Relaxed structures from a DFT study of one Ta atom on free-standing monolayer GaS with one S vacancy in the upper face

They can include metastable forms and reference structures, such as a clean host or a free molecule. Learned potentials proposed many of the starting structures, and made any amorphous part.

A slab (Ga32S31Ta, net moment 3 μB), relaxed in r2SCAN+rVV10:
64
Lattice="14.3082 0 0 -7.1541 12.3913 0 0 0 19" pbc="T T F"
S 6.888 11.981 6.715
S 12.242 3.302 7.251
S 3.396 12.343 7.298
S 0.854 2.362 7.386
S 5.199 9.035 7.399
S -5.326 9.242 7.418
S 8.869 3.111 7.462
S -0.028 6.153 7.474
S 7.12 6.168 7.538
S 10.666 6.231 7.489
S 1.734 9.168 7.455
S -1.834 9.309 7.473
S -0.004 12.34 7.452
S 3.557 0.102 7.572
S 5.468 3.095 7.57
S 3.484 5.919 7.573
Ga 12.424 1.106 7.888
Ga 7.013 10.205 8.086
Ga 3.513 10.278 8.434
Ga 8.897 1.042 8.507
Ga -0.199 4.053 8.495
Ga 10.594 4.171 8.549
Ga -1.817 7.229 8.532
Ga -0.01 10.276 8.532
Ga 5.451 1.006 8.599
Ga 5.251 7.045 8.605
Ga 1.768 7.111 8.596
Ga 8.903 7.243 8.575
Ga -3.61 10.382 8.57
Ga 2.558 1.929 8.731
Ga 7.187 4.134 8.654
Ga 3.81 4.018 8.897
Ta 0.277 0.353 9.005
Ga 7.316 10.706 10.705
Ga 12.768 0.948 10.755
Ga 3.626 10.353 10.849
Ga 8.994 1.071 10.943
Ga 0.033 4.115 10.941
Ga 1.876 1.036 11.012
Ga 10.74 4.133 10.978
Ga -1.767 7.239 10.971
Ga 1.833 7.221 11.041
Ga 5.388 7.259 11.029
Ga 8.933 7.286 11.002
Ga 0.046 10.329 10.97
Ga -3.525 10.361 10.996
Ga 5.45 1.071 11.053
Ga 7.199 4.151 11.096
Ga 3.729 4.262 11.287
S 10.895 0.051 11.834
S 5.547 9.482 11.781
S 12.557 3.002 11.926
S -5.416 9.433 11.942
S -3.566 6.221 12.045
S 0.004 6.178 12.047
S 1.869 9.335 12.015
S 3.642 0.025 12.106
S 1.808 3.126 12.111
S 9.008 3.088 12.106
S 7.18 6.25 12.123
S -1.747 9.302 12.059
S 0.105 12.382 12.066
S 5.486 3.077 12.259
S 3.622 6.364 12.285

A slab (Ga32S31Ta, net moment 3 μB), relaxed in r2SCAN+rVV10:
64
Lattice="14.3082 0 0 -7.1541 12.3913 0 0 0 19" pbc="T T F"
S 1.071 2.875 6.855
S 7.106 12.027 7.099
S 3.679 0.123 7.267
S 1.746 9.198 7.35
S 8.955 9.222 7.331
S 0.06 12.322 7.274
S 5.602 3.127 7.401
S 9.024 3.08 7.422
S 3.535 6.011 7.436
S -0.032 6.309 7.352
S 5.283 9.125 7.366
S -1.844 9.326 7.381
S 10.733 6.108 7.471
S 7.178 6.179 7.475
S 12.489 3.044 7.624
S 3.552 12.341 7.721
Ga 2.606 1.953 8.221
Ga 5.506 1.015 8.38
Ga -0.022 4.308 8.397
Ga -0.008 10.299 8.427
Ga -3.661 10.428 8.365
Ga 8.808 1.039 8.492
Ta -0.144 1.41 8.454
Ga 5.308 7.104 8.507
Ga 1.806 7.168 8.496
Ga 8.977 7.224 8.51
Ga -1.847 7.271 8.482
Ga 3.518 10.122 8.473
Ga 7.105 10.142 8.457
Ga 3.864 4.03 8.646
Ga 7.3 4.132 8.556
Ga 10.704 4.073 8.657
Ga 11.9 0.56 9.566
Ga 1.849 1.425 10.499
Ga 5.369 1.071 10.836
Ga -3.696 10.395 10.79
Ga 8.773 1.069 10.921
Ga 0.021 4.168 10.901
Ga -1.836 7.262 10.917
Ga 3.506 10.176 10.895
Ga -0.05 10.342 10.874
Ga 13.954 0.38 10.964
Ga 7.25 4.122 11
Ga 3.765 4.287 11.036
Ga 1.783 7.227 10.951
Ga 5.347 7.208 10.957
Ga 8.951 7.246 10.951
Ga 7.032 10.33 10.953
Ga 10.832 4.041 11.077
S 10.779 0.03 11.536
S 3.384 0.15 11.695
S -1.625 2.972 11.913
S 1.888 3.223 11.915
S -1.897 9.379 11.901
S -3.569 6.2 12.035
S -0.034 6.236 11.973
S 7.167 6.209 12.029
S 1.698 9.3 12.018
S 5.309 9.266 12.043
S 8.895 9.363 11.969
S -0.093 12.362 12.023
S 8.99 3.045 12.119
S 5.462 3.061 12.058
S 3.569 6.3 12.145

A slab (Ga32S31Ta, net moment 3 μB), relaxed in r2SCAN+rVV10:
64
Lattice="14.3082 0 0 -7.1541 12.3913 0 0 0 19" pbc="T T F"
S -7.108 12.375 6.418
S 8.917 3.12 7.848
S 1.803 3.286 7.769
S 5.217 9.198 7.769
S 7.102 0.037 7.899
S 3.457 0.067 7.9
S 5.33 3.128 7.938
S 3.534 6.228 7.918
S 7.117 6.221 7.938
S 10.679 6.233 7.898
S -0.062 6.279 7.869
S 1.692 9.316 7.869
S -1.903 9.367 7.942
S 8.831 9.375 7.9
S 10.796 0.015 7.991
S 12.544 3.046 7.989
Ta 13.207 0.644 8.152
Ga 1.586 1.214 8.733
Ga 6.903 10.423 8.732
Ga 8.93 1.066 8.927
Ga 10.701 4.136 8.927
Ga 0.007 4.205 8.91
Ga 3.522 10.293 8.91
Ga 5.282 1.051 8.983
Ga 7.145 4.143 8.976
Ga 3.541 4.178 8.996
Ga 5.313 7.247 8.996
Ga -1.851 7.277 8.965
Ga 1.733 7.267 8.961
Ga 8.891 7.302 8.982
Ga -3.713 10.412 8.997
Ga -0.067 10.366 8.965
Ga -7.035 12.331 10.41
Ga 12.392 1.113 11.053
Ga 2.185 1.244 11.242
Ga 7.174 9.886 11.241
Ga 0.037 4.15 11.348
Ga 3.584 10.293 11.349
Ga 5.372 1.035 11.429
Ga 8.91 1.068 11.363
Ga 7.144 4.143 11.413
Ga 3.541 4.163 11.44
Ga 10.69 4.152 11.363
Ga -1.809 7.243 11.399
Ga 8.95 7.232 11.429
Ga 1.752 7.255 11.405
Ga 5.326 7.253 11.44
Ga -0.018 10.346 11.399
Ga -3.63 10.363 11.445
S 10.795 0.034 12.31
S 12.527 3.036 12.309
S 7.174 0.019 12.486
S 5.351 3.118 12.483
S 8.939 3.107 12.484
S -0.029 6.199 12.472
S 3.538 6.225 12.506
S 7.136 6.209 12.483
S 10.731 6.18 12.487
S -1.811 9.313 12.467
S 1.777 9.327 12.472
S 3.608 0.012 12.582
S 1.753 3.122 12.552
S 5.333 9.321 12.552
S 8.953 9.271 12.581

A slab (Ga32S31Ta, net moment 3 μB), relaxed in r2SCAN+rVV10:
64
Lattice="14.3082 0 0 -7.1541 12.3913 0 0 0 19" pbc="T T F"
S 0.018 0.024 7.007
S 10.695 -0.001 7.015
S -1.768 3.209 6.959
S -5.271 9.276 6.959
S 5.335 9.283 7.015
S 8.941 3.116 7.139
S -3.548 6.227 7.086
S 0.034 6.227 7.106
S 7.158 6.206 7.138
S -1.756 9.328 7.105
S 1.805 9.317 7.141
S 3.53 0.046 7.238
S 7.142 0.035 7.177
S 1.793 3.055 7.237
S 5.356 3.106 7.157
S 3.589 6.188 7.176
Ga 12.503 1.111 7.942
Ga 7.202 10.293 7.942
Ga 10.771 4.158 8.138
Ga 8.974 7.27 8.138
Ga 8.978 1.039 8.178
Ga 7.142 4.138 8.216
Ga -0.003 4.158 8.181
Ga 1.8 7.248 8.21
Ga -1.758 7.26 8.17
Ga 5.377 7.276 8.177
Ga -3.566 10.33 8.182
Ga 0.01 10.347 8.211
Ga 3.612 10.36 8.161
Ga 5.343 1.057 8.265
Ga 3.574 4.12 8.265
Ga 1.693 0.991 8.422
Ga 12.682 1.204 10.342
Ga 7.37 10.401 10.342
Ga 9.021 1.084 10.633
Ga 0.015 4.166 10.629
Ga 10.762 4.177 10.578
Ga 1.81 7.247 10.643
Ga -1.75 7.265 10.612
Ga 5.437 7.29 10.632
Ga 8.985 7.253 10.578
Ga -3.551 10.342 10.63
Ga 3.573 10.338 10.619
Ga 0.014 10.356 10.644
Ga 5.329 1.051 10.7
Ga 3.563 4.111 10.699
Ga 7.136 4.135 10.654
Ga 1.336 0.786 10.943
S 7.227 0.039 11.704
S -1.797 3.129 11.661
S 1.738 3.08 11.714
S 8.983 3.139 11.688
S -3.548 6.227 11.666
S 0.019 6.225 11.711
S 7.198 6.231 11.689
S 3.635 6.26 11.704
S -5.357 9.292 11.661
S -1.766 9.316 11.713
S 1.799 9.313 11.709
S -3.629 12.378 11.715
S 5.373 3.116 11.783
S 5.393 9.491 11.797
S 3.751 12.338 11.797
Ta 6.231 11.873 12.041

A slab (Ga32S31Ta, net moment 3 μB), relaxed in r2SCAN+rVV10:
64
Lattice="14.3082 0 0 -7.1541 12.3913 0 0 0 19" pbc="T T F"
S -6.976 12.296 6.802
S -1.726 3.181 7.311
S 3.544 12.304 7.31
S 1.825 3.079 7.507
S 8.95 3.101 7.512
S 3.604 6.187 7.542
S 7.197 6.186 7.55
S -0.006 6.268 7.473
S 1.728 9.272 7.472
S 5.406 9.28 7.507
S 5.4 3.075 7.55
S -3.594 6.26 7.569
S -1.862 9.344 7.572
S -0.055 12.385 7.57
S 3.443 0.069 7.82
S 8.821 9.386 7.819
Ga 12.806 0.874 8.001
Ga 8.996 0.991 8.495
Ga 10.799 4.12 8.494
Ga 0.048 4.178 8.475
Ga 3.566 10.269 8.475
Ga 1.351 1.013 8.587
Ga 3.602 4.104 8.601
Ga 7.175 4.125 8.619
Ga 1.794 7.231 8.578
Ga 5.407 7.229 8.6
Ga -1.777 7.269 8.613
Ga -0.023 10.308 8.613
Ga 6.957 10.726 8.586
Ga 5.34 1.051 8.695
Ga 8.918 7.252 8.695
Ga -3.615 10.354 8.745
Ga 11.31 1.742 9.847
Ta 13.517 0.462 10.589
Ga 0.154 4.134 10.908
Ga 3.657 10.197 10.908
Ga 9.03 0.912 11.02
Ga 3.687 4.109 11.034
Ga 10.883 4.126 11.02
Ga 1.828 7.211 11.022
Ga 5.444 7.152 11.034
Ga 5.42 1.045 11.119
Ga 7.243 4.085 11.061
Ga -1.728 7.236 11.057
Ga 8.964 7.186 11.119
Ga 0.03 10.28 11.057
Ga -3.547 10.315 11.154
Ga 1.586 0.961 11.421
Ga 7.119 10.545 11.419
S -1.515 2.779 11.761
S 3.999 12.322 11.758
S 9.091 3.018 12.057
S 1.894 3.166 12.12
S 0.047 6.156 12.091
S 3.626 6.174 12.087
S 5.365 9.176 12.12
S 1.851 9.281 12.091
S 3.583 0.024 12.172
S 5.46 3.1 12.179
S 7.205 6.121 12.179
S -3.491 6.155 12.151
S -1.738 9.272 12.198
S 8.93 9.286 12.172
S 0.086 12.347 12.152

A slab (Ga32S31Ta, net moment 3 μB), relaxed in r2SCAN+rVV10:
64
Lattice="14.3082 0 0 -7.1541 12.3913 0 0 0 19" pbc="T T F"
S 5.407 9.268 6.611
S 1.649 9.205 6.655
S 5.416 3.094 6.84
S 1.814 3.153 6.779
S -0.065 6.112 6.842
S 3.571 6.208 6.792
S 7.191 6.167 6.849
S -5.343 9.252 6.787
S -3.505 12.386 6.754
S 0.048 0.031 6.933
S 7.222 0.002 6.938
S 10.734 6.104 6.919
S -1.833 9.259 6.857
S 3.623 12.338 6.92
S 9.008 3.027 7.008
S 12.545 2.901 7.165
Ga 3.528 10.148 7.597
Ga 1.732 7.189 7.842
Ga 5.376 7.269 7.79
Ga 7.161 10.286 7.811
Ga 5.376 1.031 7.924
Ga 1.925 1.099 7.871
Ga 3.609 4.141 7.875
Ga -1.806 7.19 7.948
Ga 8.964 7.222 7.936
Ga -0.03 10.283 7.889
Ga -3.608 10.355 7.884
Ga 0.055 4.085 8.004
Ga 7.183 4.113 7.958
Ga 9.029 0.951 8.076
Ga 10.779 4.078 8.093
Ga 12.563 0.815 8.29
Ga 3.228 9.859 9.989
Ga 5.327 7.314 10.228
Ga 1.901 1.29 10.305
Ga 3.663 4.213 10.312
Ga 1.7 7.171 10.299
Ga -0.107 10.321 10.331
Ga -3.691 10.423 10.325
Ga 6.98 10.47 10.26
Ga 5.352 1.064 10.364
Ga 0.056 4.148 10.436
Ga 7.19 4.174 10.385
Ga -1.847 7.234 10.386
Ga 8.909 7.302 10.38
Ga 10.831 4.069 10.516
Ga 9.056 0.976 10.569
Ga -0.394 0.768 10.748
Ta 4.591 11.895 10.737
S 3.528 0.074 11.433
S 5.401 3.138 11.429
S 3.593 6.291 11.351
S 7.085 6.296 11.397
S 1.635 9.213 11.418
S -1.917 9.338 11.398
S 5.144 9.436 11.359
S 8.77 9.454 11.383
S -0.033 12.369 11.427
S -1.613 2.993 11.478
S 8.94 3.13 11.501
S 1.948 3.278 11.484
S -0.045 6.219 11.467
S 10.688 6.23 11.49
S 10.519 0.32 12.389
